Relaxed structures from a DFT study of a free-standing 0.41 nm thick (110) film of RuSi (Pm-3m); 2 atomic layers

They can include metastable forms, forms that only their symmetry keeps from distorting, and reference structures, such as a clean host or a free molecule. Many lattices were held, and may come from another functional.

A film (2 Ru and 2 Si atoms), relaxed in PBEsol:
4
Lattice="2.9158 0 0 0 4.1235 0 0 0 17.1" pbc="T T F"
Ru 0 0 7.55
Si 1.458 2.062 7.576
Si 1.458 0 9.524
Ru 0 2.062 9.55

A film (2 Ru and 2 Si atoms), relaxed in r2SCAN:
4
Lattice="2.9158 0 0 0 4.1235 0 0 0 17.1" pbc="T T F"
Ru 0 0 7.544
Si 1.458 2.062 7.581
Si 1.458 0 9.519
Ru 0 2.062 9.556
